Relaxed structures from a DFT study of Er in place of Hf at the 180° domain wall on (010) in polar orthorhombic (Pca21) Hf0.5Zr0.5O2

They can include metastable forms and reference structures, such as a clean host or a free molecule. Learned potentials proposed many of the starting structures, and made any amorphous part.

The defect with the wall at one place (ErHf27O112Zr28, charge -1), relaxed in r2SCAN+rVV10:
168
Lattice="5.0629 5.2509 0 -5.0629 5.2509 0 0.001 0.0001 35.2089" pbc="T T T"
O -1.214 1.372 0.224
O -3.762 6.502 0.226
O 1.301 6.502 0.226
O -1.214 6.623 0.224
Hf 0.08 2.801 1.153
Zr -2.453 5.073 1.158
Zr 2.61 5.073 1.158
Hf 0.08 8.052 1.153
O -3.104 3.268 2.105
O 1.958 3.269 2.105
O -0.564 4.556 2.132
O -0.564 9.807 2.132
O -0.551 1.929 2.873
O -3.095 5.898 2.898
O 1.968 5.898 2.898
O -0.551 7.18 2.873
Zr -2.429 7.705 3.85
Zr 2.634 7.705 3.85
Hf 0.102 0.169 3.856
Hf 0.102 5.42 3.856
O -1.153 3.853 4.81
O -3.7 4.017 4.808
O 1.363 4.017 4.808
O -1.153 9.103 4.81
O -1.16 1.226 5.216
O -1.16 6.476 5.216
O -3.706 6.644 5.218
O 1.357 6.644 5.218
Hf 0.098 2.792 6.189
Zr -2.434 5.082 6.197
Zr 2.629 5.082 6.197
Hf 0.098 8.043 6.189
O -3.125 3.288 7.15
O 1.938 3.288 7.151
O -0.583 4.538 7.177
O -0.582 9.79 7.176
O -0.589 1.908 7.873
O -3.134 5.917 7.899
O 1.93 5.918 7.898
O -0.591 7.159 7.872
Hf 0.092 0.164 8.891
Hf 0.092 5.416 8.891
Zr -2.44 7.709 8.886
Zr 2.624 7.71 8.886
O -1.156 3.846 9.842
O -3.701 4.025 9.836
O 1.36 4.025 9.837
O -1.156 9.095 9.836
O -1.171 1.224 10.234
O 1.346 1.396 10.241
O -1.171 6.472 10.235
O 1.346 6.648 10.237
Hf 0.091 2.793 11.229
Zr -2.44 5.081 11.24
Zr 2.625 5.083 11.237
Hf 0.091 8.043 11.228
O -3.131 3.283 12.175
O 1.934 3.286 12.173
O -0.59 4.538 12.21
O -0.579 9.8 12.188
O -0.603 1.906 12.899
O -3.149 5.912 12.934
O 1.91 5.92 12.925
O -0.611 7.151 12.894
Hf 0.068 0.161 13.933
Hf 0.076 5.424 13.933
Zr -2.466 7.705 13.924
Zr 2.608 7.709 13.927
O -1.185 9.102 14.805
O -1.178 3.859 14.872
O -3.724 4.011 14.867
O 1.339 4.016 14.86
O 1.325 1.383 15.289
O -1.186 6.498 15.277
O 3.868 6.486 15.255
O 1.332 6.646 15.271
Hf 0.073 2.802 16.267
Zr -2.444 5.082 16.274
Zr 2.603 5.072 16.269
Hf 0.07 8.059 16.255
O -0.656 9.778 17.123
O -3.173 3.328 17.247
O 1.906 3.289 17.231
O -0.559 4.592 17.21
O -0.663 1.995 17.924
O -2.988 5.947 17.985
O 1.941 5.916 17.998
O -0.534 7.213 17.997
Er 0.09 0.141 18.952
Hf 0.084 5.423 18.961
Zr -2.434 7.708 18.974
Zr 2.612 7.705 18.978
O -1.152 3.884 19.918
O 1.346 4.014 19.933
O -3.664 3.944 20.004
O -1.2 9.054 20.016
O -1.206 1.313 20.429
O -1.148 6.471 20.352
O 1.34 6.602 20.359
O -3.663 6.667 20.399
Hf 0.094 2.796 21.292
Zr -2.43 5.076 21.302
Zr 2.633 5.079 21.304
Hf 0.109 8.032 21.308
O -3.094 3.272 22.312
O 1.955 3.293 22.299
O -0.556 4.553 22.299
O -0.537 9.811 22.304
O -0.527 1.946 23.073
O -3.081 5.887 23.086
O 1.975 5.892 23.081
O -0.554 7.181 23.054
Hf 0.102 0.177 24.003
Hf 0.098 5.425 24.002
Zr -2.443 7.697 23.993
Zr 2.635 7.695 24.004
O -3.737 3.881 24.968
O 1.323 3.883 24.966
O -1.189 3.993 24.965
O -1.192 9.241 24.959
O -1.158 1.241 25.42
O -1.159 6.496 25.413
O -3.706 6.627 25.413
O 1.354 6.623 25.409
Hf 0.057 2.8 26.317
Zr -2.474 5.074 26.319
Zr 2.59 5.071 26.319
Hf 0.055 8.05 26.313
O -1.823 3.269 27.29
O -4.366 4.552 27.32
O 0.699 4.551 27.322
O -1.823 8.519 27.29
O 0.675 1.932 28.064
O -1.844 5.892 28.089
O 3.217 5.892 28.089
O 0.675 7.183 28.062
Hf 0.024 0.17 29.019
Hf 0.024 5.421 29.02
Zr -2.507 7.7 29.011
Zr 2.556 7.7 29.01
O 1.288 3.858 29.992
O -1.229 4.008 29.988
O 3.834 4.007 29.988
O 1.288 9.109 29.991
O -1.239 1.385 30.412
O -3.785 6.482 30.409
O 1.277 6.482 30.409
O -1.239 6.636 30.412
Hf 0.024 2.794 31.347
Hf 0.024 8.045 31.347
Zr -2.507 5.077 31.352
Zr 2.556 5.077 31.353
O -1.845 3.272 32.312
O -4.39 4.553 32.336
O 0.673 4.553 32.336
O -1.845 8.523 32.312
O 0.68 1.933 33.081
O -1.842 5.891 33.108
O 3.221 5.891 33.109
O 0.68 7.184 33.081
Zr -2.491 7.697 34.045
Zr 2.572 7.697 34.045
Hf 0.039 0.176 34.051
Hf 0.039 5.427 34.051
O -1.183 3.877 34.985
O -3.731 3.997 34.987
O 1.332 3.997 34.988
O -1.183 9.128 34.985
